Relaxed surfaces of CuBiS (Pnma)

Miller indices refer to the conventional cell with roughly a = 12.1 Å, b = 4.0 Å, c = 5.7 Å. A slab's termination, or an adsorbate's site, needn't be the most stable one. Unless it was free, the lattice is the bulk crystal's, which may come from another functional.

A (001) slab (8 Bi, 8 Cu and 8 S atoms), relaxed in r2SCAN with the first 8 atoms held:
24
Lattice="4.0607 0 0 0 12.0478 0 0 0 25.4543" pbc="T T F"
Cu 3.045 2.563 11.215
Cu 1.015 9.485 11.31
S 1.015 2.285 12.213
Bi 1.015 5.817 12.366
Bi 1.015 11.841 13.088
S 1.015 8.309 13.241
Cu 1.015 3.461 14.144
Cu 3.045 8.587 14.239
Bi 1.015 11.157 7.056
S 1.015 8.667 7.453
Cu 3.045 8.608 8.448
S 3.045 3.799 9.192
Bi 3.045 12.039 9.157
Cu 1.015 3.315 9.89
Bi 3.045 6.331 10.121
S 3.045 9.793 10.431
S 3.045 3.769 15.023
Bi 3.045 0.308 15.333
Cu 1.015 9.338 15.564
Bi 3.045 6.015 16.297
S 3.045 9.823 16.262
Cu 3.045 2.584 17.006
S 1.015 2.643 18.002
Bi 1.015 5.133 18.399

A (001) slab (8 Bi, 8 Cu and 8 S atoms), relaxed in r2SCAN with the first 12 atoms held:
24
Lattice="4.0607 0 0 0 12.0478 0 0 0 25.4543" pbc="T T F"
Bi 1.015 11.157 5.806
S 1.015 8.667 6.203
Cu 3.045 8.608 7.198
S 3.045 3.799 7.942
Bi 3.045 12.039 7.907
Cu 1.015 3.315 8.64
Bi 3.045 6.331 8.871
S 3.045 9.793 9.181
Cu 3.045 2.563 9.965
Cu 1.015 9.485 10.06
S 1.015 2.285 10.963
Bi 1.015 5.817 11.116
S 1.015 8.301 11.999
Bi 1.015 12.018 12.295
Cu 1.015 3.555 12.859
Cu 3.045 8.566 13.067
S 3.045 3.778 13.803
Cu 1.015 9.39 14.343
Bi 3.045 0.541 14.483
Bi 3.045 6.174 14.856
S 3.045 9.871 15.032
Cu 3.045 2.974 15.957
S 1.015 3.08 16.943
Bi 1.015 5.602 17.054

A (001) slab with H added as an adsorbate (16 Bi, 16 Cu, 1 H and 16 S atoms), relaxed in r2SCAN with the first 24 atoms held:
49
Lattice="8.1213 0 0 0 12.0478 0 0 0 25.4543" pbc="T T F"
Bi 1.015 11.157 5.806
Bi 5.076 11.157 5.806
S 1.015 8.667 6.203
S 5.076 8.667 6.203
Cu 3.045 8.608 7.198
Cu 7.106 8.608 7.198
S 3.045 3.799 7.942
S 7.106 3.799 7.942
Bi 3.045 12.039 7.907
Bi 7.106 12.039 7.907
Cu 1.015 3.315 8.64
Cu 5.076 3.315 8.64
Bi 3.045 6.331 8.871
Bi 7.106 6.331 8.871
S 3.045 9.793 9.181
S 7.106 9.793 9.181
Cu 3.045 2.563 9.965
Cu 7.106 2.563 9.965
Cu 1.015 9.485 10.06
Cu 5.076 9.485 10.06
S 1.015 2.285 10.963
S 5.076 2.285 10.963
Bi 1.015 5.817 11.116
Bi 5.076 5.817 11.116
S 1.015 8.294 11.975
S 5.076 8.291 11.975
Bi 5.076 11.913 12.108
Bi 1.015 11.952 12.135
Cu 1.015 3.487 12.92
Cu 5.076 3.458 12.927
Cu 3.056 8.632 13.025
Cu 7.096 8.632 13.025
S 3.043 3.619 13.871
S 7.108 3.619 13.871
Bi 3.059 0.424 14.334
Bi 7.092 0.424 14.334
Bi 3.015 6.201 14.671
Bi 7.136 6.201 14.671
Cu 5.076 9.586 14.83
S 2.93 9.818 14.945
S 7.222 9.818 14.945
Cu 1.015 8.677 15.481
Cu 3.056 2.993 16.08
Cu 7.096 2.993 16.08
S 1.015 2.363 16.759
Bi 1.015 6.407 16.831
Bi 5.076 5.869 16.909
S 5.076 3.332 16.991
H 1.015 2.416 18.103

A (001) slab (16 Bi, 16 Cu and 16 S atoms), relaxed in r2SCAN with the first 24 atoms held:
48
Lattice="8.1213 0 0 0 12.0478 0 0 0 25.4543" pbc="T T F"
Bi 1.015 11.157 5.806
Bi 5.076 11.157 5.806
S 1.015 8.667 6.203
S 5.076 8.667 6.203
Cu 3.045 8.608 7.198
Cu 7.106 8.608 7.198
S 3.045 3.799 7.942
S 7.106 3.799 7.942
Bi 3.045 12.039 7.907
Bi 7.106 12.039 7.907
Cu 1.015 3.315 8.64
Cu 5.076 3.315 8.64
Bi 3.045 6.331 8.871
Bi 7.106 6.331 8.871
S 3.045 9.793 9.181
S 7.106 9.793 9.181
Cu 3.045 2.563 9.965
Cu 7.106 2.563 9.965
Cu 1.015 9.485 10.06
Cu 5.076 9.485 10.06
S 1.015 2.285 10.963
S 5.076 2.285 10.963
Bi 1.015 5.817 11.116
Bi 5.076 5.817 11.116
S 1.015 8.298 11.978
S 5.076 8.294 11.975
Bi 5.076 11.905 12.095
Bi 1.015 11.954 12.153
Cu 5.076 3.523 12.892
Cu 1.015 3.553 12.864
Cu 3.06 8.644 13.027
Cu 7.092 8.644 13.027
S 3.041 3.637 13.822
S 7.11 3.637 13.822
Bi 3.037 0.416 14.379
Bi 7.115 0.416 14.379
Bi 3.017 6.209 14.678
Bi 7.134 6.209 14.678
Cu 5.076 9.564 14.815
S 2.926 9.799 14.962
S 7.226 9.799 14.962
Cu 1.015 8.635 15.509
Cu 2.973 2.888 15.997
Cu 7.179 2.888 15.997
S 1.015 2.111 16.567
S 5.076 3.232 16.821
Bi 1.015 6.337 16.838
Bi 5.076 5.775 16.896

A (001) slab with Cl added as an adsorbate (16 Bi, 1 Cl, 16 Cu and 16 S atoms), relaxed in r2SCAN with the first 24 atoms held:
49
Lattice="8.1213 0 0 0 12.0478 0 0 0 25.4543" pbc="T T F"
Bi 1.015 11.157 5.806
Bi 5.076 11.157 5.806
S 1.015 8.667 6.203
S 5.076 8.667 6.203
Cu 3.045 8.608 7.198
Cu 7.106 8.608 7.198
S 3.045 3.799 7.942
S 7.106 3.799 7.942
Bi 3.045 12.039 7.907
Bi 7.106 12.039 7.907
Cu 1.015 3.315 8.64
Cu 5.076 3.315 8.64
Bi 3.045 6.331 8.871
Bi 7.106 6.331 8.871
S 3.045 9.793 9.181
S 7.106 9.793 9.181
Cu 3.045 2.563 9.965
Cu 7.106 2.563 9.965
Cu 1.015 9.485 10.06
Cu 5.076 9.485 10.06
S 1.015 2.285 10.963
S 5.076 2.285 10.963
Bi 1.015 5.817 11.116
Bi 5.076 5.817 11.116
S 1.064 8.272 11.992
S 5.095 8.27 12.017
Bi 5.17 11.881 12.016
Bi 1.155 11.914 12.06
Cu 5.099 3.59 12.848
Cu 1.042 3.579 12.852
Cu 7.19 8.663 12.923
Cu 3.123 8.65 13.035
S 3.073 3.83 13.798
S 7.128 3.81 13.788
Bi 7.183 0.434 14.19
Bi 3.159 0.358 14.29
S 6.901 9.894 14.77
S 2.599 9.814 14.89
Cu 4.749 9.773 14.892
Bi 2.948 6.034 15.185
Bi 7.341 6.027 15.205
Cu 7.136 2.739 15.847
Cu 3.078 2.76 15.847
Cu 0.667 9.215 15.78
S 1.054 2.362 16.725
S 5.11 2.842 16.834
Bi 5.147 5.347 17.212
Bi 1.056 4.854 17.343
Cl 0.363 7.926 17.525

A (001) slab with Cl added as an adsorbate (16 Bi, 1 Cl, 16 Cu and 16 S atoms), relaxed in r2SCAN with the first 24 atoms held:
49
Lattice="8.1213 0 0 0 12.0478 0 0 0 25.4543" pbc="T T F"
Bi 1.015 11.157 5.806
Bi 5.076 11.157 5.806
S 1.015 8.667 6.203
S 5.076 8.667 6.203
Cu 3.045 8.608 7.198
Cu 7.106 8.608 7.198
S 3.045 3.799 7.942
S 7.106 3.799 7.942
Bi 3.045 12.039 7.907
Bi 7.106 12.039 7.907
Cu 1.015 3.315 8.64
Cu 5.076 3.315 8.64
Bi 3.045 6.331 8.871
Bi 7.106 6.331 8.871
S 3.045 9.793 9.181
S 7.106 9.793 9.181
Cu 3.045 2.563 9.965
Cu 7.106 2.563 9.965
Cu 1.015 9.485 10.06
Cu 5.076 9.485 10.06
S 1.015 2.285 10.963
S 5.076 2.285 10.963
Bi 1.015 5.817 11.116
Bi 5.076 5.817 11.116
S 1.012 8.293 12.013
S 5.079 8.293 12.013
Bi 1.01 11.963 12.153
Bi 5.081 11.963 12.153
Cu 1.024 3.575 12.863
Cu 5.067 3.575 12.863
Cu 3.045 8.726 12.992
Cu 7.106 8.591 13.067
S 3.045 3.773 13.807
S 7.106 3.812 13.796
Bi 3.045 0.635 14.28
Cu 1.014 9.455 14.3
Cu 5.077 9.455 14.3
Bi 7.106 0.404 14.405
S 3.045 10.031 14.892
S 7.106 9.799 15.061
Bi 7.106 6.033 15.169
Bi 3.045 6.123 15.318
Cu 7.106 2.855 15.885
Cu 3.045 2.881 15.957
S 0.997 2.634 16.884
S 5.094 2.634 16.884
Bi 1.033 5.136 17.339
Bi 5.058 5.136 17.339
Cl 3.045 7.805 17.498

A (001) slab (16 Bi, 16 Cu and 16 S atoms), relaxed in r2SCAN with the first 24 atoms held:
48
Lattice="8.1213 0 0 0 12.0478 0 0 0 25.4543" pbc="T T F"
Bi 1.015 11.157 5.806
Bi 5.076 11.157 5.806
S 1.015 8.667 6.203
S 5.076 8.667 6.203
Cu 3.045 8.608 7.198
Cu 7.106 8.608 7.198
S 3.045 3.799 7.942
S 7.106 3.799 7.942
Bi 3.045 12.039 7.907
Bi 7.106 12.039 7.907
Cu 1.015 3.315 8.64
Cu 5.076 3.315 8.64
Bi 3.045 6.331 8.871
Bi 7.106 6.331 8.871
S 3.045 9.793 9.181
S 7.106 9.793 9.181
Cu 3.045 2.563 9.965
Cu 7.106 2.563 9.965
Cu 1.015 9.485 10.06
Cu 5.076 9.485 10.06
S 1.015 2.285 10.963
S 5.076 2.285 10.963
Bi 1.015 5.817 11.116
Bi 5.076 5.817 11.116
S 1 8.302 12.001
S 5.061 8.3 11.998
Bi 1.056 12.014 12.285
Bi 5.121 12.014 12.288
Cu 1.008 3.556 12.858
Cu 5.072 3.555 12.859
Cu 3.037 8.558 13.073
Cu 7.082 8.562 13.07
S 3.041 3.768 13.804
S 7.102 3.782 13.805
Cu 0.991 9.378 14.328
Cu 5.053 9.404 14.355
Bi 3.085 0.532 14.475
Bi 7.149 0.545 14.473
Bi 3.044 6.166 14.852
Bi 7.102 6.178 14.861
S 3.017 9.866 15.035
S 7.087 9.879 15.027
Cu 3.045 2.967 15.958
Cu 7.107 2.971 15.957
S 1.015 3.076 16.944
S 5.076 3.072 16.943
Bi 1.017 5.6 17.053
Bi 5.07 5.594 17.055
